Relaxed structures: amorphous SiO2/HfO2 with an oxide layer of 50% Li and 50% Ra

Each slab has the added oxide between SiO2 below and HfO2 above. Learned potentials melted, quenched and relaxed it. DFT then relaxed only its middle, for up to 12 steps.

A slab (Hf24Li4O102Ra4Si24), relaxed in r2SCAN:
158
Lattice="10.5 0 0 0 10.5 0 0 0 29" pbc="T T F"
O 0.8 4.905 5.305
O 2.121 7.28 5.289
O 3.674 9.359 5.595
O 4.831 1.484 5.699
O 0.813 2.128 5.651
O 10.127 7.461 5.66
O 3.021 3.514 5.766
Si 0.868 6.426 5.873
O 6.137 9.443 5.93
Si 1.425 3.586 6.054
O 0.05 10.174 6.063
Si 4.831 10.38 6.173
Si 3.241 7.932 6.261
O 5.405 4.219 6.439
O 4.287 6.705 6.446
Si 4.372 2.923 6.455
Si 9.913 8.779 6.614
O 6.742 6.724 6.682
Si 0.687 0.964 6.801
O 8.355 8.876 6.844
Si 6.857 8.357 6.926
Si 5.452 5.758 7.052
O 2.126 0.716 7.543
O 1.055 6.288 7.492
O 1.073 3.748 7.629
O 2.691 8.242 7.779
O 4.603 10.493 7.765
O 10.264 1.556 8.024
O 4.023 2.496 7.998
O 0.096 8.623 8.076
Si 3.498 0.993 8.396
Si 1.317 7.613 8.382
O 6.269 8.581 8.412
O 5.309 5.519 8.659
Si 0.381 2.865 8.783
O 1.625 2.411 9.644
O 9.737 3.501 9.728
Li 9.674 9.168 9.831
O 1.352 7.328 9.921
Si 6.698 8.326 9.936
O 3.4 0.927 10.051
O 8.251 7.845 10.183
Si 5.383 5.641 10.288
O 6.589 9.824 10.549
O 8.165 1.557 10.588
O 5.703 7.228 10.61
O 3.912 5.205 10.78
O 6.487 4.711 11.044
Si 2.077 1.735 11.067
Si 9.34 2.606 11.062
Li 4.987 0.376 11.19
Si 7.768 0.205 11.413
Si 1.331 7.157 11.538
O 9.139 9.867 11.454
O 0.208 1.912 11.611
O 8.641 5.957 11.85
Si 8.763 7.566 11.799
O 2.731 3.03 11.889
O 1.618 5.604 11.886
O 1.966 0.324 11.985
Si 2.964 4.659 11.987
O 10.388 7.713 11.994
O 2.455 8.17 12.089
O 8.603 3.483 12.221
Si 7.627 4.78 12.238
Li 0.07 0.173 12.338
O 6.89 0.419 12.716
O 4.328 9.978 12.712
Si 2.76 9.61 12.821
O 7.739 8.12 12.888
O 3.655 5.002 13.387
Hf 6.065 9.066 13.484
O 7.034 4.962 13.701
O 4.863 7.427 13.885
O 2.205 9.593 14.304
Si 4.109 6.153 14.483
Si 6.533 4.451 15.192
O 6.409 9.741 15.165
O 6.349 2.89 15.256
O 2.761 6.549 15.349
O 5.13 5.298 15.425
Ra 4.519 1.075 15.568
Ra 8.978 2.135 16.085
Hf 2.222 8.432 16.088
Li 1.418 5.333 16.256
O 7.535 4.87 16.397
O 0.378 9.04 16.545
O 3.884 9.305 16.558
O 0.409 3.841 16.665
Ra 7.434 8.029 16.903
Ra 3.964 4.206 17.842
O 5.122 0.742 18.144
O 2.254 8.164 18.123
O 9.559 0.628 18.152
O 1.809 5.578 18.192
O 5.811 6.029 18.291
O 2.133 0.291 18.436
O 9.208 5.898 18.399
Hf 0.156 4.372 18.539
Hf 7.406 4.784 18.51
Hf 0.327 9.502 18.542
Hf 3.982 9.496 18.645
O 8.843 3.258 18.697
O 6.217 3.264 18.894
O 5.802 8.6 18.872
O 8.977 8.576 18.896
O 0.679 2.738 19.626
Hf 5.53 1.631 19.842
Hf 9.272 1.574 19.833
O 3.715 2.652 19.826
Hf 2.171 6.774 19.804
Hf 2.182 1.471 20.04
Hf 5.453 6.992 20.03
O 0.607 8.052 20.049
Hf 9.345 7.06 20.084
O 3.715 8.044 20.109
O 7.426 0.91 20.325
O 3.902 5.585 20.293
O 7.423 5.948 20.332
O 3.942 0.189 20.401
O 0.331 0.256 20.387
O 0.373 5.548 20.375
O 2.15 3.766 21.972
O 5.647 3.767 21.974
O 9.149 3.762 21.976
O 2.149 9.014 21.988
O 5.648 9.015 21.988
O 9.148 9.011 21.987
O 2.15 1.04 22.176
O 5.652 1.04 22.178
O 9.15 1.034 22.181
O 2.149 6.292 22.173
O 5.655 6.292 22.178
O 9.152 6.29 22.174
Hf 0.4 5.177 22.458
Hf 3.9 5.18 22.458
Hf 7.402 5.178 22.462
Hf 0.401 10.425 22.472
Hf 3.9 10.427 22.472
Hf 7.399 10.425 22.474
Hf 2.151 2.516 23.558
Hf 5.651 2.515 23.559
Hf 9.151 2.511 23.56
Hf 2.151 7.759 23.567
Hf 5.652 7.761 23.569
Hf 9.152 7.758 23.567
O 0.403 3.806 23.929
O 3.897 3.808 23.929
O 7.396 3.804 23.931
O 0.401 9.053 23.944
O 3.899 9.053 23.944
O 7.396 9.052 23.945
O 0.401 1.367 23.99
O 3.901 1.369 23.988
O 7.401 1.366 23.994
O 0.4 6.612 23.989
O 3.9 6.613 23.988
O 7.406 6.611 23.992

A slab (Hf24Li4O102Ra4Si24), relaxed in r2SCAN:
158
Lattice="10.5 0 0 0 10.5 0 0 0 29" pbc="T T F"
O 8.537 1.519 5.378
O 7.627 9.33 5.415
O 7.318 6.586 5.48
O 9.685 7.836 5.611
O 0.241 3.421 5.721
O 8.149 4.062 5.653
O 1.026 5.926 5.885
Si 9.214 2.897 6.037
O 5.529 4.662 6.025
Si 8.112 7.9 6.045
Si 7.677 0.293 6.109
Si 7.079 5.138 6.215
O 2.837 4.144 6.272
O 6.146 0.677 6.543
Si 1.261 4.443 6.522
Si 0.442 7.311 6.463
O 1.574 8.473 6.729
Si 4.309 4.074 6.951
O 4.557 2.524 7.263
O 8.451 0.153 7.527
O 9.367 2.627 7.635
O 7.882 7.853 7.666
O 7.405 5.312 7.807
Si 5.653 1.527 7.862
O 10.353 6.924 7.914
O 3.285 7.091 8.027
O 0.984 4.418 8.142
Si 2.449 8.462 8.113
Si 8.473 1.536 8.395
O 4.376 4.827 8.386
O 7.002 2.208 8.465
O 3.362 9.729 8.46
Si 7.291 6.694 8.655
O 5.745 7.101 8.803
O 0.096 9.72 8.926
Si 4.351 6.326 8.961
O 4.978 0.924 9.192
Si 0.092 8.058 9.206
O 0.593 1.87 9.286
Si 0.913 3.496 9.545
O 1.682 8.021 9.509
Li 8.694 4.443 9.611
Si 3.826 10.484 9.793
Si 0.776 0.386 9.941
O 8.62 1.28 9.999
O 7.97 6.502 10.052
O 2.379 0.475 10.29
O 10.312 4.223 10.396
O 2.304 3.439 10.454
O 3.98 6.333 10.526
O 10.017 7.638 10.65
O 4.512 9.605 10.927
O 7.77 3.539 11.061
O 0.124 10.396 11.346
Si 8.016 1.929 11.406
Si 8.644 7.163 11.436
Li 1.526 8.022 11.706
O 6.163 5.452 11.771
Si 4.775 6.229 11.934
Si 2.393 2.96 12.011
Li 0.146 5.116 12.003
O 6.665 1.41 12.078
Si 7.504 4.657 12.221
O 8.784 5.709 12.226
O 1.36 1.802 12.442
O 8.018 8.21 12.389
O 9.235 1.802 12.466
O 3.865 2.542 12.495
O 5.093 7.689 12.543
Si 4.246 9.107 12.462
Si 0.045 0.855 12.667
O 2.721 8.956 12.804
O 1.218 6.601 12.896
O 1.733 4.119 13.01
O 3.809 5.509 12.968
Hf 5.232 1.509 13.546
Si 2.282 5.595 13.514
O 5.135 10.018 13.471
O 7.351 4.005 13.637
O 0.126 0.221 14.106
Ra 6.758 8.173 14.715
O 6.219 2.192 15.145
O 2.416 5.701 15.12
Ra 1.288 8.541 15.072
O 3.896 1.229 15.166
Ra 1.586 2.418 15.284
O 5.725 5.666 15.467
Hf 6.959 4.15 15.606
O 3.733 8.051 16.087
O 8.676 4.87 16.172
Hf 3.95 5.947 16.473
O 3.867 3.691 16.685
Hf 4.836 1.865 16.773
O 0.363 3.479 17.34
O 6.368 3.294 17.398
O 5.767 10.452 17.37
O 0.601 0.315 17.53
O 0.036 7.028 17.656
O 5.442 7.22 17.669
Hf 4.383 8.979 17.752
Hf 9.701 5.122 17.913
O 3.362 0.796 18.117
O 2.833 6.088 18.142
O 8.314 0.84 18.225
Hf 9.951 1.902 18.22
Li 9.598 8.753 18.405
O 7.923 5.703 18.711
O 2.715 8.73 18.778
O 7.849 8.703 18.894
O 8.853 3.436 18.978
Hf 1.733 10.49 19.135
Hf 6.853 0.007 19.16
Ra 2.81 3.644 19.154
Hf 1.387 7.108 19.151
Hf 6.667 7.126 19.242
Hf 6.908 3.739 19.262
O 5.901 1.898 19.681
O 0.439 5.391 19.698
O 0.418 8.9 19.743
O 5.422 8.93 19.681
O 0.623 1.702 19.768
O 5.608 5.259 19.767
O 1.647 0.094 21.399
O 6.893 0.102 21.375
O 1.648 3.587 21.398
O 6.895 3.592 21.377
O 1.646 7.091 21.4
O 6.893 7.096 21.379
O 4.364 0.095 21.579
O 9.62 0.091 21.583
O 4.366 3.594 21.581
O 9.62 3.588 21.585
O 4.364 7.095 21.577
O 9.621 7.092 21.587
Hf 0.238 1.84 21.88
Hf 5.483 1.845 21.86
Hf 0.235 5.34 21.882
Hf 5.482 5.345 21.86
Hf 0.236 8.843 21.882
Hf 5.481 8.847 21.858
Hf 2.902 0.093 22.98
Hf 8.144 0.094 22.964
Hf 2.902 3.591 22.979
Hf 8.143 3.59 22.966
Hf 2.903 7.093 22.98
Hf 8.143 7.093 22.966
O 6.851 1.849 23.336
O 6.85 5.347 23.334
O 6.851 8.852 23.329
O 1.607 1.844 23.357
O 4.051 1.842 23.397
O 9.293 1.839 23.398
O 1.605 5.342 23.356
O 4.05 5.344 23.395
O 9.29 5.34 23.398
O 1.607 8.844 23.357
O 4.051 8.843 23.396
O 9.291 8.843 23.399

A slab (Hf24Li4O102Ra4Si24), relaxed in r2SCAN:
158
Lattice="10.5 0 0 0 10.5 0 0 0 29" pbc="T T F"
O 0.289 7.352 5.395
O 8.168 8.371 5.393
O 5.524 9.154 5.525
O 7.539 0.433 5.553
O 8.546 5.795 5.603
O 2.95 8.216 5.6
O 7.878 3.098 5.929
Si 9.219 7.242 5.928
Si 7.068 9.426 5.995
O 3.415 0.221 6.255
O 9.895 1.526 6.322
O 10.325 4.081 6.3
Si 1.636 7.568 6.321
Si 4.06 9.236 6.254
Si 8.265 1.59 6.43
O 1.94 2.366 6.448
Si 8.732 4.411 6.421
Si 0.412 2.685 6.865
O 2.099 6.208 7.094
Si 2.875 1.327 7.299
O 9.375 7.399 7.545
O 1.203 8.597 7.511
O 7.112 9.356 7.627
O 4.313 8.902 7.805
O 4.19 2.051 7.945
O 7.849 1.303 8.009
O 8.316 4.594 7.965
Si 10.303 8.498 8.308
O 9.588 9.929 8.259
O 1.874 0.763 8.489
O 0.317 2.795 8.493
O 5.764 4.244 8.494
O 3.12 4.274 8.519
Si 2.657 5.803 8.569
Si 8.041 10.284 8.594
Si 4.426 3.384 8.848
O 3.954 6.67 9.024
Si 7.239 4.428 9.149
Si 4.067 8.263 9.245
Si 0.966 1.69 9.525
O 1.58 6.164 9.769
O 0.055 8.18 9.871
O 2.647 8.672 9.901
O 7.564 3.123 10.062
O 7.198 5.696 10.157
O 7.892 10.364 10.19
O 10.393 0.765 10.318
O 5.263 8.529 10.291
O 4.589 2.889 10.365
Si 1.476 7.689 10.472
O 1.819 2.473 10.658
Li 5.018 6.152 11.106
Si 9.087 0.406 11.197
O 5.078 0.382 11.362
Li 2.04 4.949 11.572
Si 4.87 1.957 11.661
Si 7.683 2.995 11.671
Si 5.272 9.31 11.739
Si 7.522 5.87 11.791
O 3.349 6.262 11.76
O 8.522 7.153 11.923
O 8.637 1.738 11.998
O 1.488 7.954 12.093
O 8.216 4.419 12.226
Si 1.986 2.365 12.332
O 6.23 2.589 12.327
O 9.306 9.681 12.25
O 6.706 9.111 12.441
O 6.163 6.106 12.546
O 4.069 8.697 12.647
O 3.632 2.117 12.652
Si 2.99 7.419 12.794
Si 8.203 8.519 12.795
Li 0.767 9.854 12.777
O 1.227 1.088 12.88
O 1.75 3.804 12.985
O 2.744 6.958 14.282
O 8.346 8.249 14.332
Li 2.924 4.966 14.364
Ra 5.871 6.977 15.207
Ra 6.021 2.598 15.391
Ra 2.018 1.611 15.478
Ra 0.048 7.372 15.549
O 4.005 4.363 15.823
O 4.209 0.343 15.968
O 7.426 4.895 15.953
O 0.777 9.773 16.086
O 2.055 3.382 17.679
O 5.586 6.145 17.726
O 9.136 8.783 17.739
O 5.971 8.883 17.655
O 9.198 0.835 17.811
O 6.058 0.961 17.833
O 5.846 3.613 17.774
O 9.413 3.566 17.764
Hf 4.009 4.686 17.77
O 2.209 5.996 17.778
O 9.498 6.089 17.773
Hf 4.327 10.282 17.802
Hf 7.64 4.772 17.873
Hf 0.358 10.095 17.946
O 2.291 0.557 17.969
Hf 0.552 4.659 18.313
Hf 7.577 10.017 18.303
O 3.808 8.511 18.849
O 0.731 8.453 19.071
Hf 5.73 7.424 19.233
Hf 2.294 2.08 19.338
Hf 9.271 7.407 19.293
Hf 9.287 2.2 19.357
Hf 5.817 2.302 19.367
O 3.97 3.316 19.364
Hf 2.352 7.247 19.363
O 7.595 3.337 19.521
O 7.538 6.104 19.592
O 4.162 0.819 19.728
O 7.517 8.582 19.69
O 0.487 0.789 19.778
O 0.561 3.308 19.756
O 4.066 6.095 19.813
O 7.59 0.813 19.867
O 0.533 6.035 19.851
O 2.308 1.966 21.46
O 5.804 1.963 21.459
O 9.307 1.961 21.459
O 2.3 7.214 21.454
O 5.807 7.211 21.456
O 9.309 7.211 21.456
O 2.306 4.688 21.65
O 5.808 4.686 21.65
O 9.307 4.683 21.646
O 5.807 9.936 21.648
O 9.307 9.935 21.647
O 2.307 9.94 21.651
Hf 0.558 0.556 21.942
Hf 4.058 0.556 21.942
Hf 7.557 0.553 21.941
Hf 0.556 5.805 21.938
Hf 4.056 5.803 21.938
Hf 7.559 5.803 21.939
Hf 2.306 3.22 23.043
Hf 5.806 3.218 23.041
Hf 9.307 3.219 23.041
Hf 2.305 8.468 23.039
Hf 5.806 8.469 23.038
Hf 9.307 8.468 23.039
O 0.557 1.928 23.414
O 4.058 1.929 23.415
O 7.556 1.927 23.41
O 0.556 7.177 23.412
O 4.053 7.178 23.406
O 7.559 7.177 23.409
O 0.554 4.37 23.468
O 4.056 4.37 23.468
O 7.558 4.369 23.469
O 0.555 9.619 23.468
O 4.057 9.618 23.468
O 7.556 9.618 23.467

A slab (Hf24Li4O102Ra4Si24), relaxed in r2SCAN:
158
Lattice="10.5 0 0 0 10.5 0 0 0 29" pbc="T T F"
O 8.62 4.161 5.248
O 5.714 4.137 5.44
O 0.747 5.16 5.406
O 2.702 7.331 5.533
O 5.277 7.773 5.72
O 3.892 2.138 5.868
Si 7.195 4.681 5.918
O 7.341 6.293 5.857
O 3.81 9.864 6.045
Si 10.064 4.243 6.068
Si 2.022 5.938 6.123
O 3.202 4.806 6.156
Si 4.367 3.67 6.291
Si 3.845 8.242 6.288
O 0.061 2.708 6.417
O 7.486 8.92 6.506
Si 6.628 7.547 6.574
O 9.301 0.423 6.686
Si 3.911 0.792 6.826
Si 8.727 9.537 7.337
O 9.757 8.275 7.419
Si 9.943 1.676 7.541
O 7.202 4.192 7.456
O 9.688 4.899 7.519
O 1.394 6.51 7.505
O 2.667 0.768 7.837
O 5.21 1.019 7.822
O 4.679 3.568 7.88
O 3.847 7.892 7.892
O 6.277 7.185 8.141
Si 0.535 7.675 8.226
Si 8.517 4.153 8.376
O 8.979 2.593 8.493
O 1.433 8.998 8.47
O 0.371 0.977 8.672
Si 5.148 2.332 8.809
O 8.257 10.079 8.788
Si 1.675 0.043 8.874
Si 4.896 7.31 8.998
O 6.534 2.61 9.55
O 10.359 7.201 9.651
O 4.403 5.99 9.773
O 4.097 1.968 10.004
O 8.403 4.335 10.007
O 5.161 8.452 10.12
Si 8.391 0.034 10.339
O 2.216 0.148 10.369
Si 7.682 2.897 10.645
O 8.665 1.593 10.773
Li 10.052 5.198 10.784
O 6.883 10.352 10.85
O 9.583 9.58 10.932
Si 3.422 0.966 11.09
Si 9.886 7.976 11.063
Si 5.675 9.407 11.319
Si 4.553 5.811 11.413
O 8.485 7.288 11.497
O 4.427 10.35 11.706
O 4.575 4.244 11.825
O 1.091 5.069 11.763
O 6.041 6.323 11.782
O 0.683 7.692 11.99
O 7.108 3.308 12.07
O 3.27 6.591 12.085
O 2.741 1.757 12.326
Si 1.639 6.394 12.439
Li 1.974 3.617 12.645
Si 7.185 7.202 12.606
O 6.306 8.653 12.611
Si 5.693 3.603 12.895
O 5.109 2.127 13.269
Si 3.561 1.967 13.83
O 1.566 6.384 14.039
O 7.695 6.796 14.024
O 5.946 4.52 14.124
Li 1.976 10.137 14.206
O 2.867 3.334 14.354
O 3.38 0.652 14.719
O 0.473 9.42 14.938
Hf 0.591 7.576 15.386
Ra 6.012 10.094 15.456
Ra 4.078 5.694 15.601
Ra 8.074 4.308 15.683
Li 10.354 0.259 16.023
O 6.295 2.175 16.183
O 9.666 2.005 16.299
O 9.584 6.91 16.436
O 2.084 7.478 16.622
O 5.692 7.735 16.597
Ra 2.23 2.238 17.118
O 4.491 3.76 17.735
O 0.35 0.268 17.944
O 4.359 0.792 18.042
Hf 5.849 2.224 18.03
O 7.452 0.475 18.096
Hf 9.21 1.631 18.129
O 7.508 5.749 18.123
O 0.664 5.622 18.239
O 7.776 3.115 18.403
O 4.053 6.336 18.385
Hf 9.347 6.821 18.425
Hf 6.002 7.236 18.405
Hf 2.145 7.135 18.601
O 7.934 8.195 18.896
O 10.279 2.9 19.221
O 0.258 8.076 19.176
O 2.626 8.969 19.184
O 2.476 3.494 19.529
O 5.538 8.862 19.475
Hf 4.125 4.607 19.614
Hf 0.734 9.983 19.708
Hf 4.084 10.3 19.734
Hf 7.411 4.541 19.806
Hf 7.389 9.92 19.776
O 5.742 3.407 19.936
Hf 0.76 4.417 19.853
O 9.297 0.332 20.157
O 9.29 5.609 20.183
O 5.909 5.939 20.222
O 2.286 0.701 20.287
O 5.878 0.733 20.311
O 2.323 5.964 20.3
O 0.581 4.689 21.909
O 4.079 4.694 21.906
O 7.588 4.689 21.908
O 0.584 9.938 21.916
O 4.083 9.942 21.914
O 7.592 9.937 21.917
O 0.58 1.966 22.111
O 4.081 1.968 22.106
O 7.584 1.964 22.11
O 0.582 7.216 22.109
O 4.084 7.22 22.101
O 7.584 7.217 22.106
Hf 2.33 0.854 22.399
Hf 5.831 0.855 22.398
Hf 9.333 0.852 22.402
Hf 2.333 6.106 22.39
Hf 5.833 6.107 22.389
Hf 9.333 6.104 22.394
Hf 0.581 3.443 23.496
Hf 4.08 3.444 23.49
Hf 7.582 3.441 23.494
Hf 0.584 8.689 23.501
Hf 4.085 8.69 23.496
Hf 7.586 8.688 23.5
O 2.332 2.298 23.921
O 5.829 2.297 23.919
O 9.33 2.296 23.924
O 2.33 4.739 23.865
O 5.83 4.737 23.86
O 9.331 4.737 23.87
O 2.337 7.543 23.918
O 5.833 7.544 23.917
O 9.332 7.542 23.922
O 2.332 9.986 23.872
O 5.835 9.986 23.87
O 9.336 9.984 23.879

A slab (Hf24Li4O102Ra4Si24), relaxed in r2SCAN:
158
Lattice="10.5 0 0 0 10.5 0 0 0 28" pbc="T T F"
O 6.755 5.609 5.063
O 3.919 6.022 5.053
O 9.316 6.219 5.07
O 10.026 8.776 5.069
O 8.464 3.611 5.237
O 1.366 6.71 5.236
O 8.96 0.891 5.452
Si 8.218 5.173 5.636
Si 10.4 7.28 5.637
O 2.693 2.35 5.75
Si 5.292 5.45 5.736
O 5.055 3.831 5.804
O 0.951 0.298 5.917
Si 9.948 10.167 5.92
Si 2.692 6.386 6.087
Si 8.991 2.382 6.156
O 4.995 1.237 6.444
Si 4.161 2.634 6.422
O 0.071 2.704 6.429
Si 1.38 1.749 6.515
O 3.12 7.67 6.981
O 5.401 6.365 7.103
O 5.299 9.043 7.056
O 2.547 5.173 7.18
O 8.339 5.241 7.255
O 10.437 7.407 7.268
O 9.418 9.768 7.418
O 8.08 2.36 7.51
Si 5.199 0.071 7.57
Si 4.609 7.704 7.638
O 3.86 3.095 7.944
O 1.715 1.569 8.079
O 6.625 0.3 8.278
Si 9.597 8.398 8.268
O 3.906 0.121 8.549
Si 3.162 4.442 8.508
O 8.208 7.57 8.537
Si 8.342 5.941 8.696
Si 7.561 1.534 8.841
O 5.019 7.754 9.207
Si 2.476 0.643 9.251
O 4.282 5.383 9.351
O 6.919 5.557 9.388
O 9.686 5.674 9.566
O 2.178 4.032 9.688
O 9.918 8.938 9.694
O 8.65 0.772 9.835
O 6.667 2.5 9.761
Si 5.55 6.301 9.832
O 1.786 9.781 9.856
Li 5.932 9.756 10.142
O 2.519 1.615 10.54
Si 9.045 9.919 10.646
Si 2.806 3.175 10.974
Si 5.747 2.185 11.122
O 4.457 3.217 11.052
Si 10.104 6.233 11.074
O 0.758 7.418 11.074
O 7.643 9.167 11.113
O 5.418 0.633 11.206
O 5.978 6.918 11.318
Si 1.201 9.044 11.26
O 8.674 6.854 11.616
O 10.254 9.942 11.759
Si 7.334 7.694 11.943
O 10.468 5.105 12.114
O 2.214 3.799 12.297
O 6.541 2.743 12.435
O 2.253 9.082 12.43
Li 0.396 3.221 12.977
Li 1.531 5.683 13.052
O 7.152 7.936 13.487
Ra 4.769 9.892 13.549
O 8.977 2.453 13.553
Si 7.389 2.317 13.813
O 3.574 1.714 13.901
Ra 4.298 4.237 14.068
Li 1.75 8.642 14.162
O 6.906 0.827 14.309
Ra 9.001 5.422 14.299
Ra 9.301 10.208 14.349
O 1.213 6.867 14.613
O 1.481 0.233 14.801
Si 2.27 1.665 14.797
O 1.382 3.043 14.752
O 6.855 3.541 14.82
O 2.687 1.721 16.438
O 2.603 5.154 16.455
O 2.589 8.738 16.468
O 0.052 8.841 16.542
O 7.84 8.78 16.538
O 0.024 5.161 16.565
O 5.34 5.321 16.59
O 7.821 5.402 16.639
Hf 1.414 6.939 16.597
O 5.347 8.798 16.588
O 7.886 1.732 16.658
O 5.384 1.774 16.669
O 0.155 1.681 16.764
Hf 1.322 3.524 16.871
Hf 6.711 3.499 16.915
Hf 6.666 0.061 16.998
Hf 1.39 10.413 16.958
Hf 6.638 7.082 17.061
Hf 4.028 1.765 18.146
Hf 3.952 5.229 18.087
Hf 3.95 8.722 18.08
Hf 9.27 8.75 18.136
Hf 9.253 1.761 18.178
Hf 9.256 5.308 18.171
O 2.882 6.966 18.209
O 2.887 0.008 18.331
O 2.838 3.452 18.293
O 8.134 3.549 18.358
O 8.11 10.482 18.416
O 0.127 7.003 18.467
O 8.07 7.072 18.47
O 5.409 0.017 18.592
O 0.132 3.547 18.591
O 5.382 3.526 18.567
O 5.373 7.042 18.601
O 0.14 10.43 18.621
O 4.239 1.758 20.264
O 9.489 1.763 20.261
O 4.243 5.259 20.264
O 9.492 5.264 20.263
O 4.245 8.764 20.267
O 9.496 8.756 20.264
O 1.514 1.758 20.457
O 6.763 1.759 20.46
O 1.518 5.259 20.459
O 6.768 5.26 20.458
O 1.523 8.758 20.458
O 6.77 8.757 20.46
Hf 0.402 0.007 20.744
Hf 5.651 0.007 20.749
Hf 0.4 3.509 20.745
Hf 5.649 3.51 20.748
Hf 0.402 7.009 20.748
Hf 5.653 7.008 20.748
Hf 2.985 1.757 21.846
Hf 8.234 1.759 21.846
Hf 2.985 5.256 21.848
Hf 8.237 5.259 21.847
Hf 2.988 8.757 21.849
Hf 8.239 8.758 21.848
O 4.28 0.009 22.222
O 9.529 0.011 22.212
O 4.277 3.508 22.216
O 9.527 3.511 22.214
O 4.28 7.006 22.217
O 9.531 7.008 22.22
O 1.838 0.006 22.273
O 7.089 0.007 22.274
O 1.836 3.506 22.274
O 7.087 3.51 22.275
O 1.839 7.009 22.278
O 7.09 7.008 22.277

A slab (Hf24Li4O102Ra4Si24), relaxed in r2SCAN:
158
Lattice="10.5 0 0 0 10.5 0 0 0 29" pbc="T T F"
O 10.09 9.16 5.31
O 9.346 1.275 5.394
O 10.116 6.56 5.38
O 9.196 4.045 5.526
O 2.081 8.043 5.62
Si 0.441 7.893 5.891
O 7.469 5.895 6.06
Si 9.2 10.285 6.086
Si 9.087 5.543 6.171
O 4.703 9.292 6.21
O 7.614 9.796 6.182
Si 9.341 2.633 6.315
O 5.853 1.203 6.376
O 4.55 5.86 6.367
Si 3.198 8.731 6.692
Si 6.062 10.117 6.721
O 5.995 3.833 6.837
Si 6.083 5.442 6.833
O 0.166 2.857 7.217
Si 6.465 2.39 7.319
O 8.076 2.392 7.295
O 2.293 9.936 7.286
O 0.282 7.858 7.533
O 10.027 10.475 7.491
O 1.754 5.787 7.634
Si 3.392 6.002 7.568
O 9.614 5.577 7.748
O 3.493 7.612 7.845
Si 1.002 10.329 8.186
O 6.267 6.156 8.276
Si 0.398 6.431 8.343
O 6.15 9.936 8.338
O 3.85 4.76 8.538
O 1.461 1.271 8.767
O 6.029 2.026 8.837
Si 0.568 2.601 8.759
O 1.532 3.74 9.315
Si 6.526 0.557 9.531
O 0.907 9.431 9.534
O 9.765 2.635 9.704
Si 2.975 4.247 9.81
Si 6.202 6.461 9.848
Li 3.661 0.97 9.86
O 0.398 6.412 9.928
O 5.117 7.626 10.129
O 3.508 9.519 10.145
O 7.955 0.932 10.19
O 3.68 2.922 10.476
O 5.685 5.048 10.473
O 7.591 6.847 10.629
Si 2.013 9.258 10.692
O 5.726 10.373 10.748
O 2.69 5.465 10.826
Si 8.72 2.217 10.912
Si 5.004 8.914 11.139
O 7.558 3.359 11.293
Si 1.346 6.313 11.279
O 1.829 7.869 11.484
Si 6.335 4.336 11.76
O 1.805 10.46 11.832
Li 0.886 1.845 12.073
Si 3.782 2.747 12.136
O 9.568 2.027 12.236
Si 7.399 7.129 12.28
O 6.245 8.3 12.257
O 4.095 1.16 12.38
O 5.137 3.559 12.538
O 4.032 9.097 12.508
O 0.725 5.831 12.633
O 6.865 5.553 12.723
O 2.353 3.01 12.761
Si 3.13 10.427 12.841
O 8.54 7.434 13.327
Ra 9.316 4.515 13.924
O 2.751 10.312 14.357
Ra 2.019 7.571 14.688
Ra 5.873 9.909 14.655
Li 9.051 8.402 15.032
O 5.267 1.929 15.105
Ra 2.348 2.284 15.322
O 7.095 3.912 15.934
O 0.26 8.969 15.908
Si 5.627 3.191 15.968
O 0.562 4.3 15.953
O 4.352 4.253 16.05
O 7.675 8.932 16.201
Li 4.972 6.372 16.337
O 4.234 8.277 16.406
O 2.301 0.348 17.642
O 5.636 2.792 17.633
O 9.269 0.412 17.749
Hf 0.474 9.674 17.672
O 2.253 3.05 17.84
O 9.282 3.066 17.782
O 2.413 5.584 17.81
O 9.103 5.575 17.77
Hf 0.472 4.296 17.852
O 5.738 5.483 17.875
O 5.742 10.393 17.891
Hf 7.571 4.132 17.965
Hf 3.834 9.401 17.969
Hf 7.744 9.518 18
Hf 3.948 4.155 18.152
O 1.923 8.39 18.352
O 9.614 8.461 18.573
O 7.26 7.877 19.104
Hf 5.734 1.418 19.332
O 4.208 7.911 19.291
Hf 2.208 1.604 19.361
Hf 9.299 1.682 19.352
O 7.414 2.703 19.429
Hf 9.096 6.745 19.356
Hf 2.372 6.771 19.366
Hf 5.761 6.663 19.451
O 4.054 2.686 19.581
O 0.51 2.83 19.567
O 0.488 5.819 19.686
O 3.945 0.172 19.81
O 7.523 0.222 19.84
O 0.534 0.266 19.774
O 7.497 5.402 19.844
O 3.986 5.414 19.863
O 2.242 1.37 21.491
O 5.753 1.365 21.495
O 9.253 1.369 21.492
O 2.237 6.618 21.488
O 5.752 6.615 21.49
O 9.241 6.62 21.491
O 2.242 4.094 21.681
O 5.745 4.089 21.679
O 9.242 4.093 21.683
O 2.247 9.345 21.677
O 5.75 9.342 21.683
O 9.248 9.343 21.688
Hf 0.491 5.213 21.972
Hf 3.994 5.208 21.969
Hf 7.494 5.212 21.974
Hf 0.498 10.464 21.975
Hf 3.998 10.46 21.974
Hf 7.501 10.46 21.977
Hf 2.243 2.627 23.073
Hf 5.746 2.627 23.074
Hf 9.245 2.627 23.074
Hf 2.244 7.878 23.068
Hf 5.747 7.874 23.071
Hf 9.247 7.875 23.075
O 0.498 1.336 23.448
O 3.995 1.336 23.442
O 7.502 1.337 23.446
O 0.492 6.586 23.443
O 3.994 6.585 23.433
O 7.496 6.585 23.447
O 0.493 3.779 23.501
O 3.994 3.776 23.499
O 7.491 3.778 23.503
O 0.501 9.028 23.501
O 3.995 9.025 23.499
O 7.495 9.027 23.505
